Relaxed structures: Ge/Si0.625Ge0.375 on Si0.1875Ge0.8125(110)

Each layer is strained to the substrate's lattice, and an alloy is one quasirandom cell.

Bulk Si0.625Ge0.375, strained in its (110) plane (12 Ge and 20 Si atoms), relaxed in r2SCAN+rVV10:
32
Lattice="7.9323 0 0 0 11.218 0 0 0 7.7239" pbc="T T T"
Ge 5.958 9.862 0.948
Si 0.005 0.047 0.974
Si 3.964 0.02 0.995
Si 1.975 4.221 0.97
Si 5.955 4.243 1.003
Si 3.966 5.571 0.994
Si 7.93 5.597 0.974
Ge 1.976 9.855 1.004
Si 3.974 1.445 2.872
Si 7.925 1.448 2.871
Si 1.979 2.796 2.885
Si 5.954 2.802 2.881
Si 0.025 7.004 2.87
Si 3.94 7.001 2.87
Si 1.979 8.358 2.879
Ge 5.953 8.376 2.906
Ge 7.909 0.022 4.82
Si 1.974 4.167 4.823
Si 5.956 4.189 4.791
Ge 0.003 5.589 4.818
Ge 3.961 5.559 4.797
Ge 1.975 9.795 4.79
Si 5.959 9.8 4.843
Ge 3.991 11.21 4.799
Si 0.025 1.427 6.784
Ge 3.94 1.429 6.785
Si 1.957 2.822 6.769
Ge 5.977 2.83 6.774
Ge 3.998 6.999 6.784
Si 7.903 6.997 6.783
Ge 1.956 8.382 6.776
Si 5.976 8.408 6.75

A superlattice of the two layers (88 Ge and 40 Si atoms), relaxed in r2SCAN:
128
Lattice="7.9323 0 0 0 11.218 0 0 0 31.4844" pbc="T T T"
Ge 0 0.03 0.98
Ge 1.971 4.193 0.961
Ge 5.959 4.204 1.01
Ge 3.968 5.605 1.009
Ge 7.928 5.639 0.984
Ge 1.973 9.813 1.017
Ge 5.961 9.797 0.972
Ge 3.968 11.213 1.005
Ge 0 1.397 3.008
Ge 3.967 1.396 3.009
Ge 1.981 2.815 2.99
Ge 5.952 2.81 3.014
Ge 0.002 7.008 3.009
Ge 3.964 7.007 3.011
Ge 1.981 8.424 3.022
Ge 5.951 8.423 2.999
Ge 0.001 0.006 5.016
Ge 3.965 0.01 5.021
Ge 1.984 4.203 5.006
Ge 5.948 4.203 5.02
Ge 0 5.613 5.015
Ge 3.967 5.618 5.019
Ge 1.984 9.813 5.026
Ge 5.948 9.814 5.009
Ge 0 1.4 7.023
Ge 3.967 1.401 7.027
Ge 1.983 2.812 7.019
Ge 5.95 2.812 7.027
Ge 0 7.007 7.022
Ge 3.966 7.008 7.027
Ge 1.983 8.418 7.027
Ge 5.95 8.42 7.017
Ge 0.001 0.008 9.031
Ge 3.966 0.007 9.032
Ge 1.983 4.203 9.032
Ge 5.95 4.203 9.036
Ge 0 5.616 9.032
Ge 3.967 5.615 9.034
Ge 1.983 9.813 9.03
Ge 5.95 9.814 9.024
Ge 0 1.397 11.043
Ge 3.967 1.396 11.043
Ge 1.983 2.81 11.043
Ge 5.95 2.809 11.044
Ge 0 7.01 11.04
Ge 3.967 7.01 11.039
Ge 1.983 8.423 11.035
Ge 5.95 8.424 11.032
Ge 3.968 5.618 13.046
Ge 7.931 5.619 13.048
Ge 1.983 9.81 13.042
Ge 5.95 9.808 13.044
Ge 0 0.012 13.058
Ge 3.967 0.011 13.056
Ge 1.983 4.205 13.051
Ge 5.95 4.201 13.051
Ge 1.984 8.416 15.046
Ge 0.003 1.405 15.074
Ge 3.964 1.405 15.07
Ge 1.984 2.838 15.081
Ge 5.949 2.835 15.081
Ge 0.002 6.984 15.077
Ge 3.965 6.984 15.073
Ge 5.949 8.415 15.052
Si 0.004 0.024 17.031
Si 3.962 0.028 17.027
Si 1.984 4.231 17.046
Si 5.948 4.242 17.033
Si 0.003 5.571 17.028
Si 3.963 5.575 17.025
Ge 1.984 9.854 17.026
Ge 5.948 9.877 17.015
Si 3.973 1.45 18.904
Si 7.926 1.451 18.905
Si 1.981 2.792 18.935
Si 5.952 2.801 18.909
Si 0.024 7.001 18.901
Si 3.942 7 18.901
Si 1.981 8.35 18.899
Ge 5.952 8.37 18.947
Ge 7.908 0.021 20.85
Si 5.958 4.187 20.817
Ge 0.003 5.587 20.85
Ge 3.961 5.554 20.824
Ge 1.974 9.793 20.811
Ge 3.992 11.206 20.823
Si 1.973 4.166 20.863
Si 5.96 9.798 20.879
Si 0.026 1.426 22.813
Ge 3.938 1.426 22.809
Si 1.956 2.819 22.801
Ge 5.976 2.826 22.798
Ge 3.998 6.998 22.809
Si 7.902 6.996 22.813
Ge 1.955 8.381 22.8
Si 5.977 8.406 22.785
Si 0.004 0.045 24.725
Si 3.964 0.019 24.743
Si 1.975 4.22 24.719
Si 5.955 4.242 24.748
Si 3.966 5.568 24.741
Si 7.93 5.594 24.723
Ge 5.957 9.86 24.706
Ge 1.976 9.853 24.756
Si 3.974 1.448 26.616
Si 7.925 1.452 26.615
Si 1.979 2.796 26.629
Si 5.953 2.803 26.624
Si 0.025 6.998 26.618
Si 3.939 6.995 26.618
Si 1.979 8.351 26.631
Ge 5.953 8.37 26.662
Si 5.956 4.19 28.532
Ge 3.96 5.552 28.544
Ge 1.975 9.797 28.539
Ge 3.991 11.204 28.535
Ge 7.909 0.016 28.554
Si 1.973 4.165 28.565
Ge 0.004 5.582 28.563
Si 5.959 9.805 28.592
Si 0.023 1.422 30.506
Ge 3.941 1.424 30.511
Si 1.955 2.794 30.485
Ge 5.977 2.802 30.49
Ge 3.999 7.021 30.507
Si 7.901 7.019 30.504
Ge 1.955 8.382 30.524
Si 5.977 8.409 30.493
